Relaxed structures from a DFT study of these cases:
- Mo(C6H6)2 adsorbed on a full inhibitor layer of butanethiol (bound by BuSH → C4H9S* + ½ H2; 5.9 per nm²) on bare Mo(110)
- the reaction Mo(C6H6)2 → C12H11Mo* + H* (by C-H scission) at a full inhibitor layer of butanethiol (bound by BuSH → C4H9S* + ½ H2; 5.9 per nm²) on bare Mo(110)
- the reaction [C4H9S]* + Mo(C6H6)2 → [C4H9S]Mo(C6H6)* + C6H6 at a full inhibitor layer of butanethiol (bound by BuSH → C4H9S* + ½ H2; 5.9 per nm²) on bare Mo(110)
- Mo(C6H6)2 adsorbed on a full inhibitor layer of butanethiol (bound by BuSH → C4H9S* + ½ H2; 5.9 per nm²), less one molecule per cell, on bare Mo(110)
- the reaction Mo(C6H6)2 → C12H11Mo* + H* (by C-H scission) at a full inhibitor layer of butanethiol (bound by BuSH → C4H9S* + ½ H2; 5.9 per nm²), less one molecule per cell, on bare Mo(110)
- the reaction [C4H9S]* + Mo(C6H6)2 → [C4H9S]Mo(C6H6)* + C6H6 at a full inhibitor layer of butanethiol (bound by BuSH → C4H9S* + ½ H2; 5.9 per nm²), less one molecule per cell, on bare Mo(110)

They can include metastable forms and reference structures, such as a clean host or a free molecule. Learned potentials proposed many of the starting structures, and made any amorphous part.

A slab (C44H84Mo89S8), relaxed in r2SCAN+rVV10 with the first 44 atoms held:
225
Lattice="12.9631 0 0 -6.1003 11.8623 0 0 0 32.5" pbc="T T F"
Mo 6.482 0 6
Mo 9.15 0.539 6
Mo 11.819 1.078 6
Mo 1.525 1.618 6
Mo 4.194 2.157 6
Mo 6.863 2.696 6
Mo 9.532 3.235 6
Mo -0.762 3.774 6
Mo 1.906 4.314 6
Mo 4.575 4.853 6
Mo 7.244 5.392 6
Mo -3.05 5.931 6
Mo -0.381 6.47 6
Mo 2.288 7.01 6
Mo 4.957 7.549 6
Mo 7.625 8.088 6
Mo -2.669 8.627 6
Mo 0 9.166 6
Mo 2.669 9.706 6
Mo 5.338 10.245 6
Mo -4.957 10.784 6
Mo -2.288 11.323 6
Mo 0 0 8.223
Mo 2.669 0.539 8.223
Mo 5.338 1.078 8.223
Mo 8.007 1.618 8.223
Mo 10.676 2.157 8.223
Mo 0.381 2.696 8.223
Mo 3.05 3.235 8.223
Mo 5.719 3.774 8.223
Mo 8.388 4.314 8.223
Mo -1.906 4.853 8.223
Mo 0.763 5.392 8.223
Mo 3.431 5.931 8.223
Mo 6.1 6.47 8.223
Mo 8.769 7.01 8.223
Mo -1.525 7.549 8.223
Mo 1.144 8.088 8.223
Mo 3.813 8.627 8.223
Mo 6.482 9.166 8.223
Mo -3.813 9.706 8.223
Mo -1.144 10.245 8.223
Mo 1.525 10.784 8.223
Mo 4.194 11.323 8.223
Mo 9.148 0.543 10.448
Mo 11.793 1.105 10.425
Mo 1.54 1.598 10.446
Mo 6.834 2.725 10.443
Mo 1.879 4.336 10.431
Mo 7.247 5.382 10.45
Mo 9.901 5.949 10.437
Mo -2.646 8.611 10.447
Mo 2.665 9.723 10.445
Mo 5.363 10.224 10.428
Mo -2.306 11.336 10.426
Mo 0.393 11.845 10.441
Mo 4.181 2.157 10.461
Mo 9.538 3.232 10.46
Mo -0.774 3.772 10.456
Mo 4.551 4.853 10.468
Mo -0.375 6.468 10.473
Mo 2.295 7.005 10.463
Mo 4.967 7.545 10.468
Mo 7.609 8.091 10.452
Mo 0.017 9.165 10.47
Mo -4.948 10.781 10.452
Mo 7.997 1.608 12.54
Mo -0.007 0.032 12.561
Mo 5.327 1.044 12.57
Mo 0.376 2.656 12.577
Mo 3.065 3.246 12.595
Mo -1.933 4.802 12.571
Mo 6.131 6.5 12.599
Mo 8.794 6.97 12.645
Mo 1.132 8.059 12.624
Mo 3.861 8.653 12.58
Mo -3.766 9.71 12.551
Mo -1.123 10.236 12.59
Mo 4.233 11.274 12.573
Mo 10.649 2.126 12.705
Mo 5.765 3.741 12.718
Mo 8.392 4.332 12.656
Mo 0.8 5.412 12.664
Mo 3.389 5.883 12.667
Mo -1.542 7.556 12.703
Mo 6.53 9.186 12.706
Mo 2.655 0.516 12.781
Mo 1.547 10.803 12.751
S 9.159 0.534 14.336
S -0.473 4.065 14.347
S -5.089 10.703 14.349
S 4.016 1.999 14.395
S 4.572 7.21 14.367
S 0.219 9.542 14.451
S 7.232 3.744 14.738
S -2.847 6.818 14.696
H 7.387 6.059 15.478
H -2.849 9.104 15.549
H 0.279 11.415 15.902
H 4.166 3.726 15.987
C 7.118 5.121 15.972
C -3.101 8.132 15.984
C 3.946 2.665 16.136
C 0.097 10.36 16.121
C 9.138 0.676 16.177
C -0.441 4.322 16.171
H 0.604 6.198 16.214
C 4.134 7.175 16.165
H 3.078 7.454 16.199
H -4.172 8.117 16.205
C -5.492 10.812 16.156
H 6.394 10.996 16.178
H 1.194 1 16.315
H 9.993 2.634 16.292
H 1.651 4.793 16.315
H 6.069 5.178 16.276
H 8.125 1.008 16.42
H 11.173 1.331 16.408
H 2.903 2.568 16.446
H -1.417 4.756 16.407
H -0.952 10.252 16.408
H 4.236 6.141 16.507
H 4.871 9.142 16.54
H -0.383 3.32 16.601
H 7.676 9.835 16.597
H 3.194 11.526 16.559
C 10.167 1.641 16.721
H 5.904 1.979 16.663
C 0.691 5.199 16.659
C 1.383 0.054 16.839
H 9.055 4.858 16.847
H 6.069 7.877 16.752
H 2.058 9.819 16.82
H -3.641 11.72 16.753
C 5.018 8.13 16.938
H -1.215 7.843 16.961
C 4.909 2.039 17.121
C 8.007 4.827 17.168
C -2.281 7.815 17.22
C 1.026 9.83 17.191
H 4.601 1.014 17.359
H 0.774 8.789 17.424
H 7.817 3.805 17.52
H -2.486 6.784 17.534
H 8.005 6.821 17.981
H 5.37 3.873 18.134
H -2.358 9.79 18.086
C 10.071 1.694 18.246
C 0.662 5.275 18.185
H 1.109 11.735 18.177
C 0.976 0.172 18.304
H -0.1 0.378 18.343
C 7.781 5.803 18.319
C 4.984 2.881 18.396
H 1.845 7.074 18.408
C 4.742 8.117 18.436
C -2.556 8.754 18.391
C 0.919 10.692 18.45
H 9.041 1.95 18.523
H 10.857 3.692 18.498
H 2.781 5.587 18.506
H -0.286 5.723 18.507
H 10.246 0.688 18.649
H 1.648 2.218 18.556
H 0.662 4.254 18.584
H 6.717 5.801 18.585
H 3.691 8.362 18.611
H -3.624 8.715 18.641
H -0.897 2.424 18.68
H 3.973 3.045 18.786
C 1.828 6.047 18.779
H 4.883 7.103 18.826
H 5.5 10.11 18.809
H -0.115 10.662 18.81
H -4.984 11.067 18.8
C 11.026 2.686 18.887
H 2.803 1.008 19.113
C 1.738 1.25 19.059
H 6.876 2.108 19.119
H 6.686 8.834 19.075
C 5.629 9.093 19.193
H 9.68 5.505 19.326
H 2.91 10.388 19.257
H -0.66 8.406 19.387
C 5.855 2.261 19.478
C 8.611 5.472 19.552
C -1.727 8.406 19.622
C 1.867 10.284 19.568
H 5.468 1.285 19.785
H 8.386 4.465 19.915
H 1.772 6.085 19.87
H 1.712 9.244 19.866
H 10.91 2.712 19.972
H -1.98 7.41 19.992
H 1.361 1.368 20.079
H 11.908 0.307 20.29
H 5.403 9.112 20.261
H 5.906 2.897 20.364
H 8.421 6.175 20.367
H -1.889 9.115 20.436
H 1.726 10.908 20.454
H 0.25 3.677 20.662
H 9.764 1.043 21.34
C 11.782 0.244 21.363
C 0.123 3.595 21.734
H -1.901 4.384 21.717
H -5.294 11.304 21.709
C 10.568 0.661 21.959
H 2.102 2.769 22.074
C 6.739 11.617 22.169
C -1.097 3.994 22.333
C 1.172 3.081 22.535
Mo -0.692 1.829 22.932
C 10.41 0.591 23.366
C 6.582 11.547 23.575
C -1.269 3.879 23.735
H 9.485 0.921 23.824
C 1.002 2.968 23.938
C 11.466 0.101 24.172
H 10.758 4.174 24.192
H -5.567 11.19 24.195
C -0.218 3.368 24.537
H 1.802 2.57 24.551
H 11.35 0.058 25.249
H -0.351 3.276 25.608

A slab (C32H72Mo88S8), relaxed in r2SCAN+rVV10 with the first 44 atoms held:
200
Lattice="12.9631 0 0 -6.1003 11.8623 0 0 0 27.5" pbc="T T F"
Mo 6.482 0 6
Mo 9.15 0.539 6
Mo 11.819 1.078 6
Mo 1.525 1.618 6
Mo 4.194 2.157 6
Mo 6.863 2.696 6
Mo 9.532 3.235 6
Mo -0.762 3.774 6
Mo 1.906 4.314 6
Mo 4.575 4.853 6
Mo 7.244 5.392 6
Mo -3.05 5.931 6
Mo -0.381 6.47 6
Mo 2.288 7.01 6
Mo 4.957 7.549 6
Mo 7.625 8.088 6
Mo -2.669 8.627 6
Mo 0 9.166 6
Mo 2.669 9.706 6
Mo 5.338 10.245 6
Mo -4.957 10.784 6
Mo -2.288 11.323 6
Mo 0 0 8.223
Mo 2.669 0.539 8.223
Mo 5.338 1.078 8.223
Mo 8.007 1.618 8.223
Mo 10.676 2.157 8.223
Mo 0.381 2.696 8.223
Mo 3.05 3.235 8.223
Mo 5.719 3.774 8.223
Mo 8.388 4.314 8.223
Mo -1.906 4.853 8.223
Mo 0.763 5.392 8.223
Mo 3.431 5.931 8.223
Mo 6.1 6.47 8.223
Mo 8.769 7.01 8.223
Mo -1.525 7.549 8.223
Mo 1.144 8.088 8.223
Mo 3.813 8.627 8.223
Mo 6.482 9.166 8.223
Mo -3.813 9.706 8.223
Mo -1.144 10.245 8.223
Mo 1.525 10.784 8.223
Mo 4.194 11.323 8.223
Mo 9.149 0.543 10.449
Mo 11.794 1.105 10.426
Mo 1.538 1.598 10.446
Mo 6.835 2.724 10.444
Mo 1.879 4.336 10.431
Mo 7.247 5.381 10.449
Mo 9.901 5.949 10.438
Mo -2.647 8.612 10.446
Mo 2.665 9.724 10.445
Mo 5.363 10.225 10.428
Mo -2.308 11.337 10.425
Mo 0.394 11.845 10.441
Mo 4.181 2.157 10.46
Mo 9.538 3.232 10.461
Mo -0.774 3.772 10.458
Mo 4.551 4.853 10.467
Mo -0.376 6.468 10.473
Mo 2.294 7.005 10.463
Mo 4.967 7.545 10.467
Mo 7.609 8.091 10.451
Mo 0.017 9.165 10.469
Mo -4.948 10.781 10.453
Mo 7.998 1.606 12.544
Mo -0.007 0.032 12.562
Mo 5.327 1.043 12.569
Mo 0.375 2.658 12.579
Mo 3.063 3.246 12.593
Mo -1.931 4.801 12.575
Mo 6.131 6.499 12.597
Mo 8.794 6.97 12.642
Mo 1.132 8.06 12.623
Mo 3.861 8.654 12.579
Mo -3.768 9.711 12.551
Mo -1.125 10.237 12.586
Mo 4.232 11.275 12.575
Mo 10.649 2.126 12.71
Mo 5.764 3.74 12.715
Mo 8.393 4.332 12.653
Mo 0.799 5.412 12.667
Mo 3.388 5.883 12.665
Mo -1.542 7.557 12.702
Mo 6.529 9.186 12.706
Mo 1.548 10.803 12.748
Mo 2.654 0.517 12.78
S 9.181 0.551 14.344
S 4.017 2 14.391
S -0.471 4.063 14.355
S 4.571 7.21 14.364
S 0.216 9.545 14.446
S -5.097 10.701 14.352
S 7.231 3.744 14.733
S -2.847 6.82 14.693
H 7.383 6.061 15.463
H -2.851 9.11 15.533
H 0.279 11.426 15.887
H 4.165 3.729 15.979
C 7.116 5.125 15.961
C -3.104 8.14 15.973
C 3.953 2.667 16.131
C 0.089 10.373 16.109
C 9.167 0.677 16.191
C -0.447 4.314 16.184
H 0.615 6.179 16.205
C 4.13 7.179 16.16
H 3.074 7.458 16.191
H -4.177 8.128 16.19
C -5.503 10.809 16.16
H 6.382 10.99 16.183
H 1.154 1.003 16.34
H 10.036 2.628 16.343
H 6.067 5.181 16.265
H 8.157 1.015 16.437
H 11.207 1.314 16.434
H 2.912 2.563 16.447
H -1.423 4.749 16.417
H 1.646 4.768 16.356
H -0.962 10.273 16.392
H 4.231 6.147 16.507
H 4.863 9.149 16.536
H 5.917 1.991 16.645
H -0.39 3.311 16.612
H 7.668 9.832 16.601
H 3.212 11.521 16.559
C 0.685 5.191 16.675
H 6.064 7.886 16.745
H -3.651 11.738 16.715
C 1.373 0.051 16.842
C 10.203 1.625 16.753
H 9.054 4.871 16.838
H 2.043 9.825 16.817
C 5.013 8.136 16.933
H -1.222 7.859 16.959
C 4.926 2.048 17.11
C 8.005 4.839 17.158
C -2.289 7.832 17.214
C 1.01 9.839 17.184
H 4.624 1.021 17.351
H 0.753 8.799 17.414
H 7.819 3.818 17.517
H -2.495 6.803 17.534
H 8.002 6.838 17.957
H 5.391 3.882 18.119
H -2.373 9.813 18.065
C 0.64 5.309 18.198
H 1.102 11.74 18.176
C 1.023 0.14 18.324
C 10.105 1.648 18.279
C 7.775 5.822 18.301
H -0.053 0.323 18.424
C 5.003 2.892 18.383
H 1.836 7.106 18.357
C 4.738 8.119 18.431
C -2.572 8.78 18.376
C 0.901 10.698 18.443
H 2.76 5.617 18.511
H -0.305 5.781 18.494
H 9.074 1.893 18.558
H 1.672 2.195 18.562
H 10.886 3.645 18.579
H 0.625 4.306 18.638
H 6.709 5.824 18.56
H 3.69 8.371 18.609
H -3.641 8.741 18.619
H 10.286 0.636 18.664
H -0.868 2.376 18.751
H 3.994 3.057 18.775
C 1.81 6.094 18.766
H 4.871 7.101 18.815
H 5.508 10.105 18.828
H -0.136 10.676 18.797
H -4.89 11.033 18.799
C 11.052 2.631 18.949
H 2.875 1 19.041
C 1.806 1.224 19.048
H 6.896 2.118 19.104
H 6.691 8.82 19.058
C 5.637 9.081 19.192
H 9.666 5.521 19.321
H 2.882 10.364 19.252
H -0.683 8.436 19.386
C 5.875 2.271 19.465
C 8.596 5.498 19.541
C -1.752 8.44 19.615
C 1.838 10.276 19.564
H 5.488 1.296 19.772
H 8.362 4.496 19.912
H 1.756 6.174 19.855
H 1.667 9.237 19.859
H 10.913 2.642 20.032
H -2.01 7.448 19.991
H 1.49 1.326 20.089
H 8.407 6.209 20.348
H 5.423 9.077 20.263
H 5.927 2.907 20.351
H -1.919 9.157 20.422
H 1.704 10.902 20.449

A slab (C44H84Mo89S8), relaxed in r2SCAN+rVV10 with the first 44 atoms held:
225
Lattice="12.9631 0 0 -6.1003 11.8623 0 0 0 32.5" pbc="T T F"
Mo 6.482 0 6
Mo 9.15 0.539 6
Mo 11.819 1.078 6
Mo 1.525 1.618 6
Mo 4.194 2.157 6
Mo 6.863 2.696 6
Mo 9.532 3.235 6
Mo -0.762 3.774 6
Mo 1.906 4.314 6
Mo 4.575 4.853 6
Mo 7.244 5.392 6
Mo -3.05 5.931 6
Mo -0.381 6.47 6
Mo 2.288 7.01 6
Mo 4.957 7.549 6
Mo 7.625 8.088 6
Mo -2.669 8.627 6
Mo 0 9.166 6
Mo 2.669 9.706 6
Mo 5.338 10.245 6
Mo -4.957 10.784 6
Mo -2.288 11.323 6
Mo 0 0 8.223
Mo 2.669 0.539 8.223
Mo 5.338 1.078 8.223
Mo 8.007 1.618 8.223
Mo 10.676 2.157 8.223
Mo 0.381 2.696 8.223
Mo 3.05 3.235 8.223
Mo 5.719 3.774 8.223
Mo 8.388 4.314 8.223
Mo -1.906 4.853 8.223
Mo 0.763 5.392 8.223
Mo 3.431 5.931 8.223
Mo 6.1 6.47 8.223
Mo 8.769 7.01 8.223
Mo -1.525 7.549 8.223
Mo 1.144 8.088 8.223
Mo 3.813 8.627 8.223
Mo 6.482 9.166 8.223
Mo -3.813 9.706 8.223
Mo -1.144 10.245 8.223
Mo 1.525 10.784 8.223
Mo 4.194 11.323 8.223
Mo 9.153 0.521 10.44
Mo 11.801 1.1 10.399
Mo -0.75 3.764 10.436
Mo 1.897 4.322 10.446
Mo 4.559 4.856 10.424
Mo 7.241 5.376 10.444
Mo 9.915 5.923 10.439
Mo 7.594 8.116 10.404
Mo -2.64 8.616 10.437
Mo -4.944 10.797 10.427
Mo -2.281 11.355 10.427
Mo 6.5 0.01 10.454
Mo 1.55 1.628 10.454
Mo 4.194 2.161 10.477
Mo 6.871 2.703 10.484
Mo 9.5 3.228 10.492
Mo -0.368 6.48 10.512
Mo 2.281 7.022 10.493
Mo 4.958 7.546 10.463
Mo -0.01 9.157 10.47
Mo 2.649 9.703 10.457
Mo 5.351 10.239 10.456
Mo -0.021 0.052 12.535
Mo 8.72 7.04 12.495
Mo -3.772 9.72 12.519
Mo 5.302 1.013 12.627
Mo 10.651 2.129 12.591
Mo 0.383 2.701 12.628
Mo 5.752 3.803 12.606
Mo -1.845 4.799 12.605
Mo 3.393 5.828 12.629
Mo 6.041 6.511 12.594
Mo 3.904 8.658 12.645
Mo -1.064 10.216 12.577
Mo 1.545 10.802 12.608
Mo 4.229 11.373 12.616
Mo 2.671 0.497 12.713
Mo 3.064 3.204 12.651
Mo 8.416 4.421 12.744
Mo 0.733 5.353 12.652
Mo -1.621 7.508 12.735
Mo 6.588 9.277 12.725
Mo 7.993 1.612 12.781
Mo 1.271 7.966 12.869
H 2.433 9.117 13.752
S 9.828 6.026 14.311
S -5.011 10.804 14.333
S 7.17 3.237 14.437
S 5.446 8.042 14.401
S 3.856 1.761 14.491
S -0.57 8.854 14.477
S 2.737 11.8 14.526
S -1.159 2.919 14.557
C 1.717 6.464 14.565
H 3.904 6.551 14.786
C 3.025 5.944 14.99
H -0.411 6.118 15.058
C 0.597 5.743 15.191
H 11.575 0.761 15.6
H 2.14 9.746 15.665
H -2.378 9.552 15.84
H -1.045 10.711 15.876
H 3.034 0.093 16.01
H 10.251 1.834 16.014
C 11.338 1.766 15.952
C 3.206 4.942 15.999
C -1.301 9.653 15.985
C 2.139 10.792 15.988
C 3.115 1.178 16.095
H 2.112 1.612 16.089
C 0.791 4.665 16.097
C 9.522 6.365 16.101
H 6.338 10.772 16.055
C -5.544 10.903 16.118
H 8.436 6.469 16.158
C 5.119 8.208 16.213
H 1.105 11.099 16.168
C 6.959 3.503 16.259
H 4.209 4.683 16.31
H -2.992 7.343 16.296
H 4.024 8.144 16.285
H 0.755 0.065 16.434
H 5.876 3.584 16.374
C 2.077 4.261 16.522
H 7.405 4.476 16.479
H 5.686 6.167 16.503
H 5.416 9.208 16.523
H -0.075 4.249 16.577
H 7.962 8.891 16.608
H 9.676 4.317 16.717
H 7.112 1.441 16.805
Mo 1.862 6.385 16.865
H 4.07 10.873 16.898
H -1.836 5.257 16.985
C 10.036 5.3 17.042
C 5.772 7.12 17.035
C -4.895 9.894 17.034
H 8.588 2.353 17.066
H 6.842 7.316 17.14
H -3.821 10.089 17.086
H 0.114 2.094 17.192
C 7.497 2.406 17.15
C 3.026 11.028 17.189
C 3.888 1.565 17.337
C -0.979 2.096 17.286
H 4.126 2.633 17.318
H 2.181 3.55 17.33
H 0.27 8.986 17.257
C -0.818 9.1 17.307
H 4.847 1.035 17.355
H 9.048 0.209 17.493
H -1.232 8.1 17.475
H -1.264 3.11 17.579
H 11.752 0.111 18.064
H 2.805 9.079 18.058
H -0.542 6.176 18.215
H 4.043 6.849 18.236
H -2.266 10.276 18.348
H -0.677 10.986 18.325
C 11.557 1.135 18.39
H 8.473 5.667 18.437
C 5.118 7.012 18.4
H 6.402 9.788 18.385
C 7.483 9.952 18.443
C 2.682 10.126 18.366
H 10.473 1.205 18.509
C 9.565 5.59 18.464
C -1.206 10.034 18.455
H 2.763 0.203 18.566
C 3.082 1.25 18.596
H 2.161 1.844 18.574
C 7.09 2.648 18.602
H 6.001 2.723 18.649
C 0.436 5.948 18.624
H 1.62 10.245 18.608
H 5.462 4.918 18.767
H -3.037 6.579 18.77
H -5.354 10.965 18.84
H 7.473 3.619 18.927
C 1.342 7.028 18.949
H 5.199 7.966 18.933
H 0.998 8.051 18.868
H 7.96 7.925 19.04
H 9.778 3.54 19.143
H -0.094 3.899 19.05
H 7.213 0.581 19.254
C 0.601 4.694 19.277
C 5.649 5.878 19.253
H 6.725 5.97 19.415
C 8.097 8.945 19.402
H 4.578 10.228 19.424
C 9.98 4.554 19.499
H -3.792 9.11 19.518
H 8.65 1.537 19.617
C 7.559 1.571 19.565
C 3.514 10.389 19.614
H 0.345 1.384 19.658
C 12.218 1.373 19.741
H -1.92 4.626 19.725
C 3.826 1.525 19.894
C 2.34 6.756 19.948
C -0.971 9.5 19.863
H 4.748 0.941 19.952
H 4.092 2.582 19.977
H -1.374 8.49 19.979
H 3.397 11.418 19.957
H 0.089 9.454 20.119
H -1.052 2.325 20.181
C 1.592 4.47 20.191
H 5.168 5.854 20.23
H 2.981 7.569 20.267
H 11.948 0.584 20.448
H 9.436 4.692 20.436
H 7.642 9.011 20.393
H 3.218 9.735 20.436
C 2.466 5.53 20.541
H 7.188 1.753 20.575
H -1.456 10.142 20.602
H 1.677 3.506 20.679
H 3.214 1.269 20.762
H 3.21 5.379 21.314

A slab (C44H84Mo89S8), relaxed in r2SCAN+rVV10 with the first 44 atoms held:
225
Lattice="12.9631 0 0 -6.1003 11.8623 0 0 0 32.5" pbc="T T F"
Mo 6.482 0 6
Mo 9.15 0.539 6
Mo 11.819 1.078 6
Mo 1.525 1.618 6
Mo 4.194 2.157 6
Mo 6.863 2.696 6
Mo 9.532 3.235 6
Mo -0.762 3.774 6
Mo 1.906 4.314 6
Mo 4.575 4.853 6
Mo 7.244 5.392 6
Mo -3.05 5.931 6
Mo -0.381 6.47 6
Mo 2.288 7.01 6
Mo 4.957 7.549 6
Mo 7.625 8.088 6
Mo -2.669 8.627 6
Mo 0 9.166 6
Mo 2.669 9.706 6
Mo 5.338 10.245 6
Mo -4.957 10.784 6
Mo -2.288 11.323 6
Mo 0 0 8.223
Mo 2.669 0.539 8.223
Mo 5.338 1.078 8.223
Mo 8.007 1.618 8.223
Mo 10.676 2.157 8.223
Mo 0.381 2.696 8.223
Mo 3.05 3.235 8.223
Mo 5.719 3.774 8.223
Mo 8.388 4.314 8.223
Mo -1.906 4.853 8.223
Mo 0.763 5.392 8.223
Mo 3.431 5.931 8.223
Mo 6.1 6.47 8.223
Mo 8.769 7.01 8.223
Mo -1.525 7.549 8.223
Mo 1.144 8.088 8.223
Mo 3.813 8.627 8.223
Mo 6.482 9.166 8.223
Mo -3.813 9.706 8.223
Mo -1.144 10.245 8.223
Mo 1.525 10.784 8.223
Mo 4.194 11.323 8.223
Mo 9.16 0.524 10.428
Mo 11.8 1.104 10.395
Mo -0.755 3.768 10.444
Mo 1.897 4.319 10.444
Mo 4.568 4.854 10.427
Mo 7.245 5.384 10.45
Mo 9.911 5.922 10.444
Mo 7.602 8.115 10.409
Mo -2.641 8.619 10.439
Mo -4.944 10.792 10.426
Mo -2.274 11.351 10.44
Mo 6.5 0.011 10.455
Mo 1.55 1.624 10.451
Mo 4.194 2.16 10.482
Mo 6.867 2.708 10.469
Mo 9.503 3.233 10.503
Mo -0.369 6.482 10.515
Mo 2.284 7.021 10.486
Mo 4.961 7.545 10.463
Mo -0.008 9.159 10.468
Mo 2.641 9.699 10.456
Mo 5.353 10.236 10.451
Mo -0.017 0.048 12.528
Mo 8.76 7.036 12.511
Mo -3.773 9.712 12.526
Mo 5.301 1.021 12.629
Mo 10.663 2.134 12.6
Mo 0.394 2.688 12.625
Mo 5.748 3.814 12.597
Mo -1.829 4.8 12.647
Mo 0.741 5.342 12.639
Mo 3.402 5.827 12.617
Mo 6.045 6.516 12.592
Mo 3.889 8.657 12.642
Mo -1.071 10.234 12.604
Mo 1.545 10.81 12.594
Mo 4.238 11.37 12.588
Mo 2.662 0.495 12.708
Mo 3.057 3.196 12.655
Mo 8.432 4.408 12.75
Mo -1.572 7.512 12.697
Mo 6.584 9.273 12.724
Mo 7.985 1.631 12.753
Mo 1.268 7.965 12.886
H 2.413 9.155 13.759
S -5.044 10.795 14.338
S 9.71 5.958 14.381
S 5.422 8.056 14.408
S 8.866 0.017 14.465
S 3.853 1.737 14.494
S -1.145 2.997 14.538
S 7.139 3.191 14.455
C 1.79 6.431 14.524
S -0.56 8.858 14.494
H 3.992 6.455 14.727
C 3.094 5.873 14.937
H -0.348 6.088 15.008
C 0.661 5.723 15.157
H 11.369 0.948 15.726
H 2.118 9.925 15.724
H -2.541 8.678 15.799
H 3.043 0 15.931
H 2.086 1.496 16.041
C 11.246 1.993 16.015
C 3.265 4.9 15.973
H 7.985 5.812 16.006
H 6.217 10.82 15.971
C 2.103 10.993 15.965
C 3.097 1.082 16.061
H 6.535 1.569 16.055
H 10.174 2.193 16.075
C 7.206 2.428 16.146
C 0.849 4.675 16.095
C 9.032 6.107 16.106
C -1.487 8.589 16.075
C 7.291 10.982 16.085
H 1.061 11.304 16.064
H 8.227 2.052 16.211
H 3.861 8.16 16.182
C 4.958 8.28 16.188
H 0.584 0.168 16.34
H 4.27 4.623 16.267
H 9.07 7.175 16.332
H -1.279 7.561 16.383
C 2.127 4.263 16.531
H 5.173 9.311 16.463
H -0.024 4.306 16.599
H 5.657 6.298 16.607
H 7.87 9.025 16.734
Mo 1.947 6.425 16.777
H -1.436 10.581 16.876
H 9.585 4.23 16.99
H -2.103 5.428 16.993
H 3.974 11.051 17.001
C 9.781 5.298 17.14
C 5.605 7.271 17.11
C -5.049 10.056 17.103
H 0.054 2.198 17.233
C -1.093 9.577 17.154
H -0.003 9.641 17.204
H -3.988 10.299 17.212
C 2.93 11.325 17.186
H 9.026 0.542 17.344
C 3.806 1.456 17.345
C -1.033 2.311 17.334
H 6.638 7.556 17.325
H 4.772 0.944 17.415
H 4.023 2.527 17.35
C 6.862 3.258 17.365
H 5.798 3.506 17.371
H 2.222 3.567 17.354
H 7.406 4.205 17.36
H -1.218 3.354 17.607
H -0.506 6.156 17.985
H 3.81 6.752 18.14
H 11.516 0.385 18.182
H 0.794 8.274 18.287
H 2.505 9.546 18.285
H 6.141 9.939 18.303
H 1.928 1.495 18.375
C 4.819 7.13 18.399
C 2.422 10.626 18.438
C 11.422 1.433 18.471
C 0.463 6.126 18.473
H -2.751 9.215 18.461
C -1.662 9.182 18.515
C 7.201 10.174 18.451
H 2.841 0.029 18.647
C 2.941 1.117 18.559
H 6.744 1.467 18.554
H 10.351 1.612 18.592
H 8.308 2.244 18.57
C 7.232 2.449 18.613
H 8.3 5.681 18.647
C 9.391 5.723 18.553
H 1.354 10.841 18.552
H -3.3 6.776 18.687
C 1.206 7.349 18.686
H -1.407 8.138 18.725
H -5.73 11.219 18.775
H 5.584 5.189 18.896
H 4.656 8.109 18.865
H 0.227 4.085 19.153
H 7.882 8.259 19.224
C 0.744 5.02 19.332
C 5.438 6.156 19.378
H -1.229 11.114 19.409
H 9.808 3.825 19.516
C 10.036 4.886 19.647
H -1.842 5 19.641
C 7.762 9.292 19.558
H 0.236 1.557 19.724
H 6.413 6.508 19.723
C -1.163 10.053 19.66
H 4.213 10.776 19.666
C 3.148 11.023 19.716
C -0.849 1.663 19.808
H 3.501 2.797 19.796
H 9.168 0.235 19.898
C 3.466 1.706 19.859
C 6.906 3.098 19.95
C 1.999 7.448 19.882
H -4.225 9.646 19.896
H -0.12 9.831 19.894
H 4.475 1.351 20.079
H 5.836 3.272 20.061
H 7.412 4.057 20.062
H 2.434 8.406 20.142
H -1.052 2.662 20.198
H 4.802 6.004 20.25
C 1.597 5.122 20.395
H 7.098 9.286 20.426
H 11.769 0.943 20.553
H 9.683 5.182 20.637
H -1.742 9.889 20.572
H 2.728 10.515 20.587
H 2.828 1.44 20.705
C 2.192 6.376 20.703
H 7.225 2.456 20.775
H 1.773 4.265 21.034
H 2.782 6.486 21.605
